Relaxed surfaces of Fe2C2O7N8H8S4 (P-1)

Miller indices refer to the conventional cell with roughly a = 6.3 Å, b = 10.4 Å, c = 12.2 Å, alpha = 86.5°, beta = 88.4°, gamma = 87.6°. A slab's termination, or an adsorbate's site, needn't be the most stable one. Unless it was free, the lattice is the bulk crystal's, which may come from another functional.

A (010) slab (4 C, 4 Fe, 16 H, 16 N, 14 O and 8 S atoms), relaxed in RPBE with the first 18 atoms held:
62
Lattice="6.2261 0 0 -0.4537 12.0309 0 0 0 23.0633" pbc="T T F"
S 5.827 5.78 9.861
N 4.13 0.355 10.156
O 0.886 11.078 10.184
O 0.794 1.938 10.755
O 3.644 1.106 10.91
O 3.306 7.298 11.039
N 0.393 2.987 11.089
N 2.207 6.964 11.233
Fe 5.764 4.338 11.509
Fe 0.598 6.762 11.554
N 4.154 4.136 11.831
O 3.055 3.801 12.024
N -0.258 8.113 11.974
O 2.718 9.994 12.153
O 5.567 9.161 12.308
O 5.476 0.022 12.88
N 2.231 10.745 12.907
S 0.534 5.32 13.202
H 4.342 6.823 6.457
H 2.325 0.472 6.848
N 3.741 7.528 6.871
S 5.102 0.659 7.062
N 2.517 1.435 7.086
H 2.787 7.242 7.097
H 1.734 2.071 7.246
H -0.005 7.972 7.153
C 3.786 1.804 7.311
O 0.948 6.328 7.31
N 5.622 8.783 7.333
C 4.299 8.592 7.477
N 4.072 3.038 7.7
O 0.545 3.923 7.742
H 5.055 3.312 7.799
H -0.193 9.539 7.871
H 3.355 3.711 8.001
S 1.063 5.204 8.282
S 3.281 9.667 8.376
O 2.411 5.08 8.862
Fe 4.562 11.501 9.045
N -0.103 11.127 9.536
N -0.215 12.004 13.527
Fe 1.346 11.63 14.018
O 3.951 6.022 14.201
S 3.082 1.433 14.686
S 5.299 5.896 14.781
H 3.008 7.392 15.062
H 0.33 1.562 15.193
O 5.818 7.177 15.322
H 1.308 7.79 15.263
N 2.291 8.064 15.363
C 2.065 2.508 15.586
N 0.742 2.317 15.731
O 5.413 4.772 15.752
H 4.628 9.033 15.819
C 2.575 9.298 15.753
H 0.143 3.129 15.911
H 3.577 3.858 15.965
N 3.844 9.667 15.98
S 1.259 10.443 16.002
N 2.624 3.572 16.191
H 4.036 10.631 16.218
H 2.023 4.277 16.607

A (010) slab (4 C, 4 Fe, 16 H, 16 N, 14 O and 8 S atoms), relaxed in RPBE with the first 37 atoms held:
62
Lattice="6.2261 0 0 -0.4537 12.0309 0 0 0 23.0633" pbc="T T F"
H 4.342 6.823 5.207
H 2.325 0.472 5.598
N 3.741 7.528 5.621
S 5.102 0.659 5.812
N 2.517 1.435 5.836
H 2.787 7.242 5.847
H -0.005 7.972 5.903
H 1.734 2.071 5.996
C 3.786 1.804 6.061
O 0.948 6.328 6.06
N 5.622 8.783 6.083
C 4.299 8.592 6.227
N 4.072 3.038 6.45
H 5.055 3.312 6.549
O 0.545 3.923 6.492
H -0.193 9.539 6.621
H 3.355 3.711 6.751
S 1.063 5.204 7.032
S 3.281 9.667 7.126
O 2.411 5.08 7.612
Fe 4.562 11.501 7.795
N -0.103 11.127 8.286
S 5.827 5.78 8.611
N 4.13 0.355 8.906
O 0.886 11.078 8.934
O 0.794 1.938 9.505
O 3.644 1.106 9.66
N 0.393 2.987 9.839
O 3.306 7.298 9.789
N 2.207 6.964 9.983
Fe 5.764 4.338 10.259
Fe 0.598 6.762 10.304
N 4.154 4.136 10.581
N -0.258 8.113 10.724
O 3.055 3.801 10.774
O 2.718 9.994 10.903
O 5.567 9.161 11.058
O 5.96 0.082 11.918
N 2.496 10.577 11.901
S 0.576 5.291 11.972
N 0.23 11.923 12.589
O 4.049 5.874 13.141
Fe 1.74 11.451 13.116
S 5.439 5.808 13.623
S 3.46 1.278 13.742
O 5.941 7.111 14.127
H 3.131 7.175 14.104
H 0.689 1.432 14.226
H 1.46 7.659 14.315
N 2.453 7.862 14.46
C 2.427 2.395 14.578
O 5.675 4.692 14.581
N 1.101 2.222 14.709
H 0.501 3.039 14.846
H 4.848 8.711 14.821
C 2.814 9.081 14.844
H 3.936 3.761 14.907
N 4.105 9.376 15.048
N 2.983 3.48 15.147
S 1.573 10.297 15.122
H 4.354 10.326 15.287
H 2.378 4.204 15.52

A (010) slab with H added as an adsorbate (4 C, 4 Fe, 17 H, 16 N, 14 O and 8 S atoms, net moment 1 μB), relaxed in RPBE with the first 37 atoms held:
63
Lattice="6.2261 0 0 -0.4537 12.0309 0 0 0 23.0633" pbc="T T F"
H 4.342 6.823 5.207
H 2.325 0.472 5.598
N 3.741 7.528 5.621
S 5.102 0.659 5.812
N 2.517 1.435 5.836
H 2.787 7.242 5.847
H -0.005 7.972 5.903
H 1.734 2.071 5.996
C 3.786 1.804 6.061
O 0.948 6.328 6.06
N 5.622 8.783 6.083
C 4.299 8.592 6.227
N 4.072 3.038 6.45
H 5.055 3.312 6.549
O 0.545 3.923 6.492
H -0.193 9.539 6.621
H 3.355 3.711 6.751
S 1.063 5.204 7.032
S 3.281 9.667 7.126
O 2.411 5.08 7.612
Fe 4.562 11.501 7.795
N -0.103 11.127 8.286
S 5.827 5.78 8.611
N 4.13 0.355 8.906
O 0.886 11.078 8.934
O 0.794 1.938 9.505
O 3.644 1.106 9.66
N 0.393 2.987 9.839
O 3.306 7.298 9.789
N 2.207 6.964 9.983
Fe 5.764 4.338 10.259
Fe 0.598 6.762 10.304
N 4.154 4.136 10.581
N -0.258 8.113 10.724
O 3.055 3.801 10.774
O 2.718 9.994 10.903
O 5.567 9.161 11.058
N 2.452 10.608 11.867
O 5.836 0.021 12.032
H 2.52 0.704 12.039
S 0.568 5.294 11.977
N 0.162 11.913 12.62
Fe 1.749 11.627 12.969
O 4.039 5.907 13.122
S 5.425 5.853 13.615
H 3.118 7.323 13.921
S 3.493 1.308 14.07
O 5.935 7.167 14.078
H 1.463 7.869 14.096
N 2.459 8.047 14.234
H 0.693 1.503 14.3
O 5.655 4.763 14.602
C 2.411 2.477 14.734
N 1.076 2.32 14.758
H 0.468 3.141 14.825
H 4.862 8.722 14.826
C 2.849 9.203 14.758
H 3.882 3.873 15.078
N 4.14 9.41 15.053
S 1.669 10.459 15.091
N 2.929 3.586 15.303
H 4.415 10.312 15.419
H 2.294 4.321 15.6

A (010) slab with H added as an adsorbate (4 C, 4 Fe, 17 H, 16 N, 14 O and 8 S atoms, net moment 1 μB), relaxed in RPBE with the first 37 atoms held:
63
Lattice="6.2261 0 0 -0.4537 12.0309 0 0 0 23.0633" pbc="T T F"
H 4.342 6.823 5.207
H 2.325 0.472 5.598
N 3.741 7.528 5.621
S 5.102 0.659 5.812
N 2.517 1.435 5.836
H 2.787 7.242 5.847
H -0.005 7.972 5.903
H 1.734 2.071 5.996
C 3.786 1.804 6.061
O 0.948 6.328 6.06
N 5.622 8.783 6.083
C 4.299 8.592 6.227
N 4.072 3.038 6.45
H 5.055 3.312 6.549
O 0.545 3.923 6.492
H -0.193 9.539 6.621
H 3.355 3.711 6.751
S 1.063 5.204 7.032
S 3.281 9.667 7.126
O 2.411 5.08 7.612
Fe 4.562 11.501 7.795
N -0.103 11.127 8.286
S 5.827 5.78 8.611
N 4.13 0.355 8.906
O 0.886 11.078 8.934
O 0.794 1.938 9.505
O 3.644 1.106 9.66
N 0.393 2.987 9.839
O 3.306 7.298 9.789
N 2.207 6.964 9.983
Fe 5.764 4.338 10.259
Fe 0.598 6.762 10.304
N 4.154 4.136 10.581
N -0.258 8.113 10.724
O 3.055 3.801 10.774
O 2.718 9.994 10.903
O 5.567 9.161 11.058
O 5.946 0.257 11.725
S 0.629 5.269 11.949
N 2.527 10.397 12.002
N 0.273 11.981 12.244
Fe 1.551 11.354 13.036
O 4.195 5.68 13.38
S 3.278 1.143 13.51
S 5.635 5.681 13.727
H 3.308 3.863 14.063
O -0.11 7.013 14.189
C 2.19 2.176 14.399
H 3.215 6.793 14.485
N 2.569 3.447 14.625
O 6.017 4.582 14.641
S 0.739 10.487 14.782
H 0.8 0.742 14.864
N 1.022 1.749 14.889
H 1.611 7.352 14.905
H 1.851 4.092 14.954
N 2.622 7.392 15.078
H 0.335 2.421 15.219
H 5.104 8.128 15.292
C 3.128 8.409 15.743
N 4.424 8.648 15.865
H 2.427 9.096 16.217
H 4.735 9.548 16.215
